Relaxed surfaces of Cu2TeBi2O4Pb2Se (P4mm)

Miller indices refer to the conventional cell with roughly a = 4.0 Å, c = 14.2 Å. A slab's termination, or an adsorbate's site, needn't be the most stable one. Unless it was free, the lattice is the bulk crystal's, which may come from another functional.

A (001) slab (2 Bi, 2 Cu, 4 O, 2 Pb, 1 Se and 1 Te atoms), relaxed in r2SCAN+rVV10 with the first 4 atoms held:
12
Lattice="3.9658 0 0 0 3.9658 0 0 0 26.0723" pbc="T T F"
Se 1.983 1.983 11.311
Cu 1.983 0 12.811
Cu 0 1.983 12.811
Te 0 0 14.563
Pb 1.983 1.983 7.236
O 1.983 0 8.425
O 0 1.983 8.425
Bi 0 0 9.661
Bi 1.983 1.983 16.428
O 1.983 0 17.668
O 0 1.983 17.668
Pb 0 0 18.857
